Relaxed structures from a DFT study of N on C's site at the single Shockley stacking fault (4,2) on (0001) in SiC (P63mc)

They can include metastable forms and reference structures, such as a clean host or a free molecule. Learned potentials proposed many of the starting structures, and made any amorphous part.

A guest at one site (C143NSi144, charge +1), relaxed in r2SCAN:
288
Lattice="9.2357 -5.3322 0 0 10.6644 0 -1.5393 -0.8887 30.214" pbc="T T T"
Si 4.617 -2.666 0
Si 7.696 -2.666 0
Si -0.001 0 -0.001
Si 3.078 0 -0.001
Si 6.157 0 0
Si 1.539 2.666 -0.001
Si 4.617 2.666 0
Si 7.696 2.666 0
Si -0.001 5.332 0
Si 3.078 5.332 0
Si 6.156 5.332 0
Si 1.539 7.998 0
C 4.618 -2.666 1.897
C 7.696 -2.666 1.897
C -0.001 0 1.897
C 3.078 0 1.897
C 6.157 0 1.897
C 1.539 2.666 1.897
C 4.617 2.666 1.897
C 7.696 2.666 1.897
C 0 5.332 1.897
C 3.078 5.332 1.897
C 6.156 5.332 1.897
C 1.539 7.998 1.897
Si 6.157 -3.555 2.517
Si 1.539 -0.889 2.517
Si 4.617 -0.889 2.517
Si 7.696 -0.889 2.517
Si 0 1.777 2.517
Si 3.078 1.777 2.517
Si 6.156 1.777 2.517
Si 1.539 4.444 2.517
Si 4.617 4.443 2.517
Si 7.696 4.443 2.517
Si -0.001 7.11 2.517
Si 3.078 7.11 2.517
C 6.157 -3.555 4.412
C 1.539 -0.889 4.412
C 4.617 -0.889 4.411
C 7.697 -0.889 4.412
C 0 1.777 4.412
C 3.078 1.777 4.412
C 6.156 1.777 4.412
C 1.539 4.443 4.411
C 4.617 4.443 4.412
C 7.696 4.443 4.411
C -0.001 7.11 4.412
C 3.078 7.11 4.412
Si 7.697 -4.444 5.032
Si 3.078 -1.777 5.032
Si 6.157 -1.778 5.031
Si 1.539 0.889 5.03
Si 4.617 0.888 5.032
Si 7.696 0.889 5.031
Si 0 3.555 5.032
Si 3.077 3.555 5.032
Si 6.156 3.555 5.031
Si 1.539 6.221 5.031
Si 4.617 6.221 5.031
Si -0.001 8.888 5.032
C 7.698 -4.444 6.929
C 3.078 -1.776 6.929
C 6.157 -1.778 6.926
C 1.539 0.889 6.928
C 4.616 0.888 6.93
C 7.696 0.889 6.926
C 0.001 3.554 6.929
C 3.077 3.554 6.93
C 6.157 3.555 6.926
C 1.539 6.221 6.926
C 4.617 6.221 6.926
C 0 8.889 6.929
Si 7.695 -2.666 7.55
Si 0.001 0.001 7.55
Si 4.618 -2.667 7.55
Si 3.077 0.001 7.55
Si 6.157 -0.001 7.55
Si 1.539 2.664 7.55
Si 4.618 2.666 7.55
Si 7.696 2.666 7.55
Si 0 5.333 7.55
Si 3.078 5.332 7.55
Si 6.157 5.332 7.55
Si 1.539 7.997 7.55
C 7.695 -2.666 9.449
C 4.619 2.666 9.45
C 1.539 7.997 9.45
C 4.616 -2.665 9.45
C 0.006 0.003 9.467
C 3.072 0.003 9.467
C 6.155 0 9.45
C 1.539 2.659 9.467
C 7.697 2.667 9.45
C 0 5.33 9.45
C 3.078 5.33 9.45
C 6.159 5.332 9.45
Si 1.539 0.888 10.043
Si 7.692 -4.44 10.067
Si 3.077 -1.784 10.067
Si 6.155 -1.777 10.07
Si 4.622 0.892 10.067
Si 7.696 0.889 10.069
Si -0.006 3.556 10.067
Si 3.084 3.556 10.067
Si 6.158 3.555 10.07
Si 1.539 6.219 10.07
Si 4.618 6.22 10.069
Si 0.001 8.881 10.067
C 7.714 -4.447 11.958
C 3.072 -1.76 11.958
C 6.157 -1.778 11.96
N 1.539 0.888 11.96
C 4.599 0.885 11.958
C 7.696 0.888 11.959
C 0.012 3.54 11.958
C 3.066 3.54 11.958
C 6.157 3.554 11.96
C 1.539 6.221 11.96
C 4.618 6.22 11.959
C 0.006 8.904 11.958
Si 6.158 -3.554 12.593
Si 1.539 -0.911 12.597
Si 4.622 -0.891 12.595
Si 7.696 -0.891 12.593
Si -0.019 1.788 12.597
Si 3.097 1.788 12.597
Si 6.156 1.779 12.593
Si 1.539 4.448 12.595
Si 4.618 4.441 12.593
Si 7.692 4.441 12.595
Si 0.002 7.11 12.593
Si 3.076 7.11 12.593
C 6.159 -3.557 14.474
C 1.539 -0.874 14.461
C 4.619 -0.89 14.476
C 7.699 -0.89 14.474
C 0.013 1.77 14.461
C 3.066 1.77 14.461
C 6.155 1.775 14.474
C 1.539 4.445 14.476
C 4.615 4.442 14.474
C 7.695 4.442 14.476
C -0.001 7.112 14.474
C 3.079 7.112 14.474
Si 4.62 -2.667 15.109
Si 7.695 -2.666 15.104
Si -0.006 -0.004 15.11
Si 3.084 -0.003 15.11
Si 6.159 -0.001 15.109
Si 1.539 2.672 15.11
Si 4.619 2.666 15.104
Si 7.694 2.665 15.109
Si 0 5.334 15.109
Si 3.078 5.334 15.109
Si 6.155 5.331 15.109
Si 1.539 7.997 15.104
C 4.619 -2.667 16.989
C 7.701 -2.669 16.984
C 0 0 16.987
C 3.078 0 16.987
C 6.158 -0.001 16.989
C 1.539 2.665 16.987
C 4.613 2.663 16.984
C 7.695 2.665 16.989
C 0 5.333 16.989
C 3.078 5.333 16.989
C 6.156 5.331 16.989
C 1.539 8.003 16.984
Si 7.696 -4.445 17.626
Si 3.08 -1.778 17.626
Si 6.159 -1.779 17.625
Si 1.539 0.888 17.627
Si 4.618 0.887 17.626
Si 7.696 0.888 17.628
Si 0 3.556 17.626
Si 3.078 3.556 17.626
Si 6.155 3.554 17.625
Si 1.539 6.223 17.625
Si 4.618 6.221 17.628
Si -0.001 8.887 17.626
C 7.696 -4.444 19.514
C 3.079 -1.777 19.514
C 6.158 -1.778 19.513
C 1.539 0.889 19.514
C 4.617 0.888 19.514
C 7.696 0.889 19.515
C 0 3.555 19.514
C 3.078 3.555 19.514
C 6.155 3.554 19.513
C 1.539 6.222 19.513
C 4.618 6.221 19.515
C 0 8.887 19.514
Si 4.618 -2.666 20.144
Si 7.697 -2.667 20.145
Si 0 0 20.145
Si 3.078 0 20.145
Si 6.157 -0.001 20.144
Si 1.539 2.666 20.145
Si 4.617 2.666 20.145
Si 7.696 2.666 20.144
Si 0 5.333 20.144
Si 3.078 5.333 20.144
Si 6.157 5.332 20.144
Si 1.539 7.999 20.145
C 4.618 -2.666 22.027
C 7.696 -2.666 22.028
C 0 0 22.028
C 3.078 0 22.028
C 6.157 0 22.027
C 1.539 2.666 22.028
C 4.617 2.666 22.028
C 7.696 2.666 22.027
C 0 5.332 22.027
C 3.078 5.332 22.027
C 6.157 5.332 22.027
C 1.539 7.999 22.028
Si 6.157 -3.555 22.663
Si 1.539 -0.889 22.663
Si 4.618 -0.889 22.663
Si 7.696 -0.889 22.663
Si 0 1.777 22.663
Si 3.078 1.777 22.663
Si 6.157 1.777 22.663
Si 1.539 4.443 22.663
Si 4.617 4.443 22.663
Si 7.696 4.443 22.663
Si 0 7.11 22.663
Si 3.078 7.11 22.663
C 6.157 -3.555 24.554
C 1.539 -0.889 24.554
C 4.617 -0.889 24.554
C 7.696 -0.889 24.554
C 0 1.777 24.554
C 3.078 1.777 24.554
C 6.157 1.777 24.554
C 1.539 4.443 24.554
C 4.617 4.443 24.554
C 7.696 4.444 24.554
C 0 7.11 24.554
C 3.078 7.11 24.554
Si 4.617 -2.666 25.181
Si 7.696 -2.666 25.181
Si 0 0 25.181
Si 3.078 0 25.181
Si 6.157 0 25.181
Si 1.539 2.666 25.181
Si 4.617 2.666 25.181
Si 7.696 2.666 25.181
Si -0.001 5.332 25.181
Si 3.078 5.332 25.181
Si 6.157 5.332 25.181
Si 1.539 7.998 25.181
C 4.617 -2.666 27.069
C 7.696 -2.666 27.069
C -0.001 0 27.069
C 3.078 0 27.069
C 6.157 0 27.069
C 1.539 2.666 27.069
C 4.617 2.666 27.069
C 7.696 2.666 27.069
C -0.001 5.332 27.069
C 3.078 5.332 27.069
C 6.157 5.332 27.069
C 1.539 7.998 27.069
Si 7.696 -4.444 27.695
Si 3.078 -1.777 27.695
Si 6.157 -1.777 27.695
Si 1.539 0.889 27.695
Si 4.617 0.889 27.695
Si 7.696 0.889 27.695
Si -0.001 3.555 27.695
Si 3.078 3.555 27.695
Si 6.157 3.555 27.695
Si 1.539 6.221 27.695
Si 4.617 6.221 27.695
Si -0.001 8.887 27.695
C 7.696 -4.444 29.585
C 3.078 -1.777 29.585
C 6.157 -1.777 29.585
C 1.539 0.889 29.585
C 4.617 0.889 29.585
C 7.696 0.889 29.585
C -0.001 3.555 29.585
C 3.078 3.555 29.585
C 6.157 3.555 29.585
C 1.539 6.221 29.585
C 4.617 6.221 29.585
C -0.001 8.887 29.585

A guest at one site (C143NSi144, charge +1), relaxed in r2SCAN:
288
Lattice="9.2357 -5.3322 0 0 10.6644 0 -1.5393 -0.8887 30.214" pbc="T T T"
Si 4.616 -2.665 0.005
Si 7.699 -2.664 0.005
Si 3.08 -0.021 0.01
Si 6.162 -0.002 0.006
Si 1.522 2.677 0.01
Si 4.637 2.677 0.01
Si 7.696 2.668 0.005
Si 0 5.33 0.005
Si 3.079 5.337 0.006
Si 6.159 5.33 0.005
Si 9.233 5.33 0.006
Si 1.543 7.999 0.005
C 4.619 -2.663 1.892
C 7.7 -2.667 1.892
C -0.001 -0.001 1.892
C 3.08 0.013 1.879
C 6.161 -0.001 1.892
C 1.551 2.66 1.879
C 4.608 2.66 1.879
C 7.695 2.665 1.892
C 0.004 5.331 1.892
C 3.08 5.335 1.892
C 6.156 5.331 1.892
C 1.541 8.002 1.892
Si 6.158 -3.554 2.524
Si 1.536 -0.888 2.523
Si 4.624 -0.888 2.523
Si 7.7 -0.89 2.525
Si -0.001 1.773 2.523
Si 3.08 1.778 2.533
Si 6.161 1.773 2.523
Si 1.543 4.448 2.523
Si 4.616 4.448 2.523
Si 7.695 4.442 2.526
Si 0.001 7.11 2.524
Si 3.08 7.113 2.526
C 6.158 -3.554 4.404
C 1.542 -0.887 4.402
C 4.617 -0.887 4.403
C 7.697 -0.888 4.405
C 0.003 1.779 4.402
C 3.08 1.778 4.406
C 6.156 1.779 4.403
C 1.541 4.441 4.403
C 4.619 4.441 4.403
C 7.698 4.444 4.405
C 0.001 7.11 4.404
C 3.08 7.11 4.405
Si 7.698 -4.443 5.037
Si 3.08 -1.777 5.038
Si 6.158 -1.777 5.037
Si 1.54 0.889 5.04
Si 4.62 0.889 5.04
Si 7.697 0.889 5.038
Si 0.001 3.555 5.038
Si 3.08 3.556 5.04
Si 6.159 3.555 5.038
Si 1.54 6.221 5.038
Si 4.619 6.221 5.038
Si 0.001 8.887 5.037
C 7.698 -4.443 6.919
C 3.079 -1.777 6.92
C 6.157 -1.777 6.919
C 1.54 0.889 6.92
C 4.618 0.889 6.92
C 7.697 0.889 6.919
C 0.001 3.555 6.92
C 3.079 3.555 6.92
C 6.158 3.555 6.92
C 1.54 6.22 6.919
C 4.619 6.22 6.919
C 0.002 8.888 6.919
Si 4.619 -2.666 7.556
Si 7.697 -2.666 7.556
Si 0.001 0 7.557
Si 3.079 0 7.557
Si 6.158 0 7.557
Si 1.54 2.666 7.557
Si 4.619 2.666 7.557
Si 7.697 2.667 7.556
Si 0.001 5.332 7.556
Si 3.079 5.332 7.557
Si 6.158 5.332 7.556
Si 1.54 7.998 7.556
C 4.618 -2.666 9.446
C 7.697 -2.666 9.446
C 0 0 9.446
C 3.079 0 9.446
C 6.157 0 9.446
C 1.54 2.666 9.446
C 4.618 2.666 9.446
C 7.697 2.666 9.446
C 0 5.333 9.446
C 3.079 5.332 9.446
C 6.158 5.333 9.446
C 1.54 7.998 9.446
Si 7.697 -4.443 10.074
Si 3.079 -1.777 10.074
Si 6.157 -1.777 10.074
Si 1.54 0.889 10.075
Si 4.618 0.889 10.075
Si 7.697 0.889 10.074
Si 0 3.555 10.074
Si 3.079 3.555 10.075
Si 6.158 3.555 10.074
Si 1.539 6.221 10.074
Si 4.618 6.221 10.074
Si 0 8.887 10.074
C 7.696 -4.443 11.96
C 3.079 -1.777 11.96
C 6.157 -1.777 11.96
C 1.539 0.889 11.96
C 4.618 0.889 11.96
C 7.696 0.889 11.96
C 0 3.555 11.96
C 3.078 3.555 11.96
C 6.157 3.555 11.96
C 1.539 6.221 11.96
C 4.618 6.221 11.96
C 0 8.887 11.96
Si 6.157 -3.554 12.589
Si 1.539 -0.888 12.589
Si 4.618 -0.888 12.589
Si 7.696 -0.888 12.589
Si 0 1.778 12.589
Si 3.078 1.778 12.589
Si 6.157 1.778 12.589
Si 1.539 4.444 12.589
Si 4.618 4.444 12.589
Si 7.696 4.444 12.589
Si 0 7.11 12.589
Si 3.078 7.11 12.589
C 6.157 -3.554 14.477
C 1.539 -0.888 14.477
C 4.617 -0.888 14.477
C 7.696 -0.888 14.477
C 0 1.778 14.477
C 3.078 1.778 14.477
C 6.157 1.778 14.477
C 1.539 4.444 14.477
C 4.617 4.444 14.477
C 7.696 4.444 14.477
C 0 7.11 14.477
C 3.078 7.11 14.477
Si 4.617 -2.666 15.103
Si 7.696 -2.666 15.103
Si 0 0.001 15.103
Si 3.078 0.001 15.103
Si 6.157 0.001 15.103
Si 1.539 2.667 15.103
Si 4.617 2.667 15.103
Si 7.696 2.667 15.103
Si 0 5.333 15.103
Si 3.078 5.333 15.103
Si 6.157 5.333 15.103
Si 1.539 7.999 15.103
C 4.617 -2.666 16.993
C 7.696 -2.666 16.992
C -0.001 0 16.992
C 3.078 0 16.992
C 6.157 0 16.993
C 1.539 2.667 16.992
C 4.617 2.667 16.992
C 7.696 2.666 16.993
C -0.001 5.333 16.993
C 3.078 5.333 16.993
C 6.157 5.333 16.993
C 1.539 7.999 16.992
Si 7.696 -4.443 17.621
Si 3.078 -1.777 17.621
Si 6.157 -1.777 17.621
Si 1.539 0.889 17.621
Si 4.617 0.889 17.621
Si 7.696 0.889 17.621
Si -0.001 3.555 17.621
Si 3.078 3.555 17.621
Si 6.157 3.555 17.621
Si 1.539 6.221 17.621
Si 4.617 6.221 17.621
Si -0.001 8.887 17.621
C 7.696 -4.443 19.518
C 3.078 -1.777 19.518
C 6.157 -1.777 19.519
C 1.539 0.889 19.518
C 4.617 0.889 19.518
C 7.696 0.889 19.519
C 0 3.555 19.518
C 3.078 3.555 19.518
C 6.157 3.555 19.519
C 1.539 6.221 19.519
C 4.617 6.221 19.519
C 0 8.887 19.518
Si 4.617 -2.666 20.138
Si 7.696 -2.666 20.138
Si 0 0 20.138
Si 3.078 0 20.138
Si 6.156 0 20.138
Si 1.539 2.666 20.138
Si 4.617 2.666 20.138
Si 7.696 2.667 20.138
Si 0 5.332 20.138
Si 3.078 5.332 20.138
Si 6.157 5.332 20.138
Si 1.539 7.999 20.138
C 4.617 -2.666 22.032
C 7.696 -2.666 22.031
C 0 0 22.032
C 3.078 0 22.032
C 6.156 0 22.032
C 1.539 2.666 22.032
C 4.618 2.666 22.031
C 7.696 2.667 22.032
C 0 5.331 22.032
C 3.078 5.332 22.032
C 6.158 5.332 22.032
C 1.539 7.998 22.032
Si 6.157 -3.555 22.656
Si 1.539 -0.889 22.656
Si 4.616 -0.888 22.658
Si 7.696 -0.889 22.656
Si 0 1.777 22.656
Si 3.079 1.777 22.656
Si 6.157 1.778 22.657
Si 1.539 4.442 22.658
Si 4.618 4.444 22.657
Si 7.697 4.444 22.658
Si 0 7.109 22.656
Si 3.078 7.109 22.657
C 6.156 -3.554 24.556
C 1.539 -0.889 24.559
C 4.615 -0.887 24.562
C 7.695 -0.889 24.556
C 0 1.777 24.559
C 3.079 1.777 24.559
C 6.158 1.778 24.556
C 1.54 4.44 24.562
C 4.619 4.444 24.556
C 7.699 4.445 24.562
C 0 7.108 24.556
C 3.078 7.108 24.556
Si 4.617 -2.667 25.174
Si 7.694 -2.665 25.173
Si 0.003 0.002 25.173
Si 3.076 0.002 25.173
Si 6.157 0.001 25.174
Si 1.54 2.662 25.173
Si 4.62 2.667 25.173
Si 7.698 2.665 25.174
Si -0.001 5.331 25.174
Si 3.08 5.331 25.174
Si 6.157 5.333 25.174
Si 1.539 7.995 25.173
C 4.617 -2.665 27.069
C 7.696 -2.665 27.067
C 0.007 0.004 27.086
C 3.073 0.004 27.086
C 6.156 0.001 27.069
C 1.54 2.659 27.086
C 4.62 2.667 27.068
C 7.699 2.667 27.069
C 0.001 5.33 27.069
C 3.079 5.33 27.069
C 6.16 5.333 27.069
C 1.54 7.997 27.068
Si 7.693 -4.439 27.688
Si 3.078 -1.783 27.688
Si 6.156 -1.776 27.69
Si 1.54 0.889 27.666
Si 4.623 0.893 27.688
Si 7.697 0.889 27.691
Si -0.005 3.556 27.688
Si 3.085 3.556 27.688
Si 6.16 3.556 27.691
Si 1.54 6.219 27.69
Si 4.619 6.221 27.691
Si 0.003 8.881 27.688
C 7.716 -4.447 29.579
C 3.073 -1.759 29.579
C 6.159 -1.778 29.581
N 1.54 0.889 29.582
C 4.6 0.886 29.579
C 7.697 0.889 29.581
C 0.013 3.54 29.579
C 3.067 3.54 29.579
C 6.158 3.555 29.581
C 1.54 6.222 29.581
C 4.619 6.221 29.581
C 0.008 8.905 29.579

A guest at one site (C143NSi144, charge +1), relaxed in r2SCAN:
288
Lattice="9.2357 -5.3322 0 0 10.6644 0 -1.5393 -0.8887 30.214" pbc="T T T"
Si 4.616 -2.665 -0.002
Si 6.158 0 -0.003
Si 4.621 2.668 -0.002
Si 0.001 5.329 -0.002
Si 3.079 5.332 -0.003
C 4.617 -2.665 1.894
C 7.701 -2.684 1.892
N 0.001 0 1.893
C 3.061 0.005 1.892
C 6.158 0 1.893
C 1.535 2.648 1.892
C 4.62 2.667 1.894
C 7.711 2.679 1.892
C 0.001 5.33 1.894
C 3.079 5.332 1.893
C 6.176 5.337 1.892
C 1.526 8.011 1.892
Si 6.152 -3.551 2.528
Si 1.56 -0.9 2.526
Si 4.617 -0.889 2.524
Si 7.698 -0.89 2.524
Si 0.001 1.8 2.526
Si 3.085 1.781 2.528
Si 6.158 1.779 2.524
Si 1.539 4.442 2.524
Si 4.62 4.443 2.524
Si 7.677 4.432 2.526
Si 0.001 7.103 2.528
Si 3.079 7.111 2.524
C 6.156 -3.554 4.407
C 1.527 -0.881 4.391
C 4.616 -0.887 4.405
C 7.696 -0.892 4.405
C 0.001 1.763 4.391
C 3.081 1.778 4.407
C 6.161 1.778 4.405
C 1.541 4.44 4.405
C 4.621 4.446 4.405
C 7.71 4.451 4.391
C 0.001 7.107 4.407
C 3.076 7.11 4.405
Si 7.692 -4.44 5.04
Si 3.08 -1.778 5.035
Si 6.156 -1.776 5.041
Si 1.545 0.892 5.04
Si 4.621 0.89 5.041
Si 7.697 0.886 5.041
Si 0.001 3.556 5.035
Si 3.081 3.556 5.041
Si 6.157 3.554 5.035
Si 1.54 6.218 5.041
Si 4.616 6.222 5.041
Si 0.001 8.881 5.04
C 7.698 -4.444 6.917
C 3.075 -1.775 6.915
C 6.157 -1.777 6.92
C 1.539 0.888 6.917
C 4.62 0.89 6.92
C 7.697 0.887 6.92
C 0.001 3.55 6.915
C 3.081 3.555 6.92
C 6.162 3.557 6.915
C 1.54 6.22 6.92
C 4.618 6.222 6.92
C 0.001 8.888 6.917
Si 4.617 -2.665 7.556
Si 7.696 -2.666 7.557
Si 0.001 0 7.558
Si 3.08 0.001 7.557
Si 6.158 0 7.559
Si 1.541 2.666 7.557
Si 4.62 2.667 7.556
Si 7.698 2.665 7.557
Si 0.001 5.33 7.556
Si 3.079 5.332 7.559
Si 6.157 5.333 7.557
Si 1.539 7.997 7.557
C 4.617 -2.665 9.444
C 7.697 -2.666 9.445
C 0.001 0 9.445
C 3.079 0.001 9.445
C 6.158 0 9.446
C 1.54 2.666 9.445
C 4.62 2.667 9.444
C 7.697 2.666 9.445
C 0.001 5.331 9.444
C 3.079 5.333 9.446
C 6.158 5.333 9.445
C 1.539 7.999 9.445
Si 7.697 -4.443 10.076
Si 3.078 -1.777 10.076
Si 6.157 -1.777 10.075
Si 1.54 0.889 10.076
Si 4.619 0.89 10.076
Si 7.697 0.889 10.075
Si 0.001 3.554 10.076
Si 3.08 3.555 10.076
Si 6.158 3.556 10.076
Si 1.54 6.221 10.075
Si 4.618 6.222 10.075
Si 0.001 8.887 10.076
C 7.697 -4.443 11.959
C 3.079 -1.777 11.959
C 6.157 -1.777 11.959
C 1.54 0.889 11.959
C 4.618 0.89 11.959
C 7.697 0.889 11.959
C 0 3.555 11.959
C 3.079 3.555 11.959
C 6.158 3.556 11.959
C 1.539 6.222 11.959
C 4.618 6.222 11.959
C 0 8.888 11.959
Si 6.157 -3.554 12.59
Si 1.54 -0.888 12.59
Si 4.618 -0.888 12.59
Si 7.697 -0.888 12.59
Si 0 1.778 12.59
Si 3.079 1.778 12.59
Si 6.158 1.778 12.59
Si 1.54 4.444 12.59
Si 4.618 4.444 12.59
Si 7.697 4.444 12.59
Si 0 7.11 12.59
Si 3.079 7.11 12.59
C 6.157 -3.554 14.476
C 1.54 -0.888 14.476
C 4.618 -0.888 14.476
C 7.697 -0.888 14.476
C 0 1.778 14.476
C 3.079 1.778 14.476
C 6.157 1.778 14.476
C 1.54 4.444 14.476
C 4.618 4.444 14.476
C 7.697 4.444 14.476
C 0 7.11 14.476
C 3.079 7.11 14.476
Si 4.618 -2.665 15.104
Si 7.697 -2.665 15.104
Si 0 0.001 15.104
Si 3.079 0.001 15.104
Si 6.157 0.001 15.104
Si 1.54 2.667 15.104
Si 4.618 2.667 15.104
Si 7.697 2.667 15.104
Si 0 5.333 15.104
Si 3.079 5.333 15.104
Si 6.157 5.333 15.104
Si 1.54 7.999 15.104
C 4.618 -2.665 16.992
C 7.696 -2.665 16.992
C 0 0.001 16.992
C 3.079 0.001 16.992
C 6.157 0.001 16.992
C 1.539 2.667 16.992
C 4.618 2.667 16.992
C 7.696 2.667 16.992
C 0 5.333 16.992
C 3.079 5.333 16.992
C 6.157 5.333 16.992
C 1.539 7.999 16.992
Si 7.696 -4.443 17.623
Si 3.079 -1.777 17.623
Si 6.157 -1.777 17.623
Si 1.539 0.889 17.623
Si 4.618 0.889 17.623
Si 7.696 0.889 17.623
Si 0 3.556 17.623
Si 3.079 3.556 17.623
Si 6.157 3.556 17.623
Si 1.539 6.222 17.623
Si 4.618 6.222 17.623
Si 0 8.888 17.623
C 7.696 -4.443 19.518
C 3.079 -1.777 19.518
C 6.157 -1.777 19.518
C 1.539 0.889 19.518
C 4.618 0.889 19.518
C 7.696 0.889 19.518
C 0 3.555 19.518
C 3.079 3.555 19.518
C 6.157 3.555 19.518
C 1.539 6.221 19.518
C 4.618 6.221 19.518
C 0 8.888 19.518
Si 4.618 -2.666 20.14
Si 7.696 -2.666 20.14
Si 0 0 20.14
Si 3.079 0.001 20.14
Si 6.157 0 20.14
Si 1.539 2.667 20.14
Si 4.618 2.667 20.14
Si 7.696 2.667 20.14
Si 0 5.333 20.14
Si 3.079 5.333 20.14
Si 6.157 5.333 20.14
Si 1.539 7.999 20.14
C 4.618 -2.666 22.032
C 7.696 -2.666 22.032
C 0 0 22.032
C 3.079 0.001 22.032
C 6.157 0 22.032
C 1.54 2.666 22.032
C 4.618 2.667 22.032
C 7.696 2.667 22.032
C 0 5.333 22.032
C 3.079 5.333 22.032
C 6.157 5.333 22.032
C 1.539 7.999 22.032
Si 6.157 -3.555 22.659
Si 1.539 -0.888 22.659
Si 4.618 -0.888 22.658
Si 7.697 -0.889 22.659
Si 0 1.778 22.659
Si 3.079 1.778 22.659
Si 6.157 1.778 22.659
Si 1.539 4.444 22.658
Si 4.618 4.444 22.659
Si 7.696 4.444 22.659
Si 0 7.11 22.659
Si 3.078 7.11 22.659
C 6.157 -3.555 24.559
C 1.539 -0.888 24.559
C 4.618 -0.889 24.557
C 7.697 -0.89 24.559
C 0.001 1.777 24.559
C 3.08 1.778 24.559
C 6.158 1.778 24.559
C 1.539 4.444 24.557
C 4.618 4.444 24.559
C 7.697 4.444 24.559
C 0 7.11 24.559
C 3.077 7.111 24.559
Si 4.617 -2.665 25.175
Si 7.697 -2.668 25.177
Si 0 0 25.176
Si 3.08 0.001 25.176
Si 6.157 -0.001 25.175
Si 1.54 2.667 25.176
Si 4.62 2.667 25.177
Si 7.697 2.666 25.176
Si 0 5.331 25.176
Si 3.078 5.333 25.176
Si 6.157 5.332 25.176
Si 1.538 7.999 25.177
C 4.617 -2.666 27.07
C 7.697 -2.67 27.076
C 0 0 27.074
C 3.08 0.001 27.071
C 6.158 -0.001 27.07
C 1.541 2.667 27.071
C 4.621 2.668 27.076
C 7.697 2.666 27.074
C 0 5.331 27.071
C 3.078 5.333 27.071
C 6.157 5.332 27.074
C 1.537 8 27.076
Si 7.697 -4.447 27.691
Si 3.079 -1.776 27.691
Si 6.156 -1.778 27.691
Si 1.542 0.89 27.689
Si 4.62 0.888 27.691
Si 7.697 0.886 27.689
Si 0.002 3.554 27.691
Si 3.079 3.556 27.691
Si 6.161 3.557 27.691
Si 1.538 6.22 27.691
Si 4.616 6.223 27.689
Si -0.003 8.889 27.691
C 7.697 -4.451 29.605
C 3.077 -1.776 29.586
C 6.157 -1.78 29.586
C 1.542 0.89 29.584
C 4.621 0.89 29.586
C 7.697 0.886 29.584
C 0.001 3.552 29.586
C 3.081 3.556 29.586
C 6.164 3.558 29.605
C 1.537 6.222 29.586
C 4.616 6.222 29.584
C -0.006 8.891 29.605
Si 6.151 -3.554 30.21
Si 1.544 -0.883 30.21
Si 0.007 1.779 30.21
Si 6.16 1.771 30.21
Si 4.614 4.449 30.21
Si -0.002 7.103 30.21
Si -1.539 9.776 30.189
